Relaxed point defects in Fe3Ge (Pm-3m)

Each is one defect in a periodic cell, named by the atoms that it adds and removes. Nearby atoms may have rearranged, and its site needn't be the most stable one. Unless it was free, the lattice is the bulk crystal's, which may come from another functional.

One Fe vacancy (Fe47Ge16, net moment 120.8 μB), relaxed in r2SCAN:
63
Lattice="-7.3259 -7.3259 0 0 7.3259 7.3259 -7.3259 0 -7.3259" pbc="T T T"
Fe -12.833 -5.494 -7.31
Fe -9.154 -1.828 -7.324
Fe -12.833 -7.31 -5.494
Fe -10.994 -5.494 -5.494
Fe -12.833 -3.679 -5.494
Fe -7.326 -1.808 -5.494
Fe -12.833 -5.494 -3.679
Ge -10.987 -3.667 -3.667
Ge -7.326 -3.662 -3.662
Fe -9.154 -1.828 -3.665
Fe -5.498 -1.828 -3.665
Ge -7.326 0.027 -3.69
Fe -7.326 1.831 -1.855
Fe -9.154 -7.324 -1.828
Fe -7.326 -5.494 -1.808
Fe -9.154 -3.665 -1.828
Fe -5.498 -3.665 -1.828
Fe -10.989 -1.831 -1.831
Fe -7.326 -1.831 -1.831
Fe -3.663 -1.831 -1.831
Fe -9.154 0.002 -1.835
Fe -5.498 0.002 -1.835
Fe -3.663 1.831 -1.831
Fe -9.154 3.661 -1.835
Fe -5.498 3.661 -1.835
Ge -7.326 -3.69 0.027
Fe -9.154 -1.835 0.002
Fe -5.498 -1.835 0.002
Ge -10.987 0.004 0.004
Ge -7.326 -0.001 -0.001
Ge -3.664 0.004 0.004
Ge 0 0.027 0.027
Fe -9.155 1.831 0.001
Fe -5.496 1.831 0.001
Fe -1.818 1.831 0.016
Ge -10.987 3.659 0.004
Ge -7.326 3.664 -0.001
Ge -3.664 3.659 0.004
Fe -5.498 5.498 0.002
Fe -7.326 -1.855 1.831
Fe -3.663 -1.831 1.831
Fe -9.155 0.001 1.831
Fe -5.496 0.001 1.831
Fe -1.818 0.016 1.831
Fe -7.326 1.831 1.831
Fe -3.658 1.831 1.831
Fe -1.818 3.647 1.831
Fe -9.155 3.662 1.831
Fe -5.496 3.662 1.831
Fe -3.663 5.494 1.831
Fe -1.818 1.831 3.647
Ge 0 3.636 3.636
Fe -9.154 -1.835 3.661
Fe -5.498 -1.835 3.661
Ge -10.987 0.004 3.659
Ge -7.326 -0.001 3.664
Ge -3.664 0.004 3.659
Fe -9.155 1.831 3.662
Fe -5.496 1.831 3.662
Ge -3.664 3.659 3.659
Fe -5.498 0.002 5.498
Fe -3.663 1.831 5.494
Fe 0 5.494 5.494

One Ge vacancy (Fe48Ge15, net moment 123.3 μB), relaxed in r2SCAN:
63
Lattice="-7.3259 -7.3259 0 0 7.3259 7.3259 -7.3259 0 -7.3259" pbc="T T T"
Fe -10.989 -5.495 -5.495
Fe -9.157 -3.662 -5.495
Fe -7.326 -1.795 -5.531
Fe -5.531 0 -5.531
Fe -9.157 -5.495 -3.662
Ge -10.989 -3.663 -3.663
Ge -7.326 -3.663 -3.663
Fe -9.157 -1.831 -3.664
Fe -5.495 -1.831 -3.664
Ge -7.326 0 -3.689
Ge -3.663 0 -3.663
Fe -5.495 1.831 -3.664
Fe -7.326 -5.531 -1.795
Fe -9.157 -3.664 -1.831
Fe -5.495 -3.664 -1.831
Fe -10.989 -1.831 -1.831
Fe -7.326 -1.833 -1.833
Fe -3.662 -1.831 -1.831
Fe -9.159 0 -1.833
Fe -5.493 0 -1.833
Fe -1.795 0 -1.795
Fe -7.326 1.833 -1.833
Fe -3.662 1.831 -1.831
Fe -5.495 3.664 -1.831
Fe -5.531 -5.531 0
Ge -7.326 -3.689 0
Ge -3.663 -3.663 0
Fe -9.159 -1.833 0
Fe -5.493 -1.833 0
Fe -1.795 -1.795 0
Ge -11.015 0 0
Ge -7.326 0 0
Ge -3.637 0 0
Fe -9.159 1.833 0
Fe -5.493 1.833 0
Fe -1.795 1.795 0
Ge -7.326 3.689 0
Ge -3.663 3.663 0
Fe -5.531 5.531 0
Fe -5.495 -3.664 1.831
Fe -7.326 -1.833 1.833
Fe -3.662 -1.831 1.831
Fe -9.159 0 1.833
Fe -5.493 0 1.833
Fe -1.795 0 1.795
Fe -7.326 1.833 1.833
Fe -3.662 1.831 1.831
Fe 0 1.795 1.795
Fe -5.495 3.664 1.831
Fe -1.831 3.662 1.831
Fe -3.664 5.495 1.831
Fe -5.495 -1.831 3.664
Ge -7.326 0 3.689
Ge -3.663 0 3.663
Fe -5.495 1.831 3.664
Fe -1.831 1.831 3.662
Ge -3.663 3.663 3.663
Ge 0 3.663 3.663
Fe -1.831 5.495 3.664
Fe -5.531 0 5.531
Fe -3.664 1.831 5.495
Fe -1.831 3.664 5.495
Fe 0 5.531 5.531
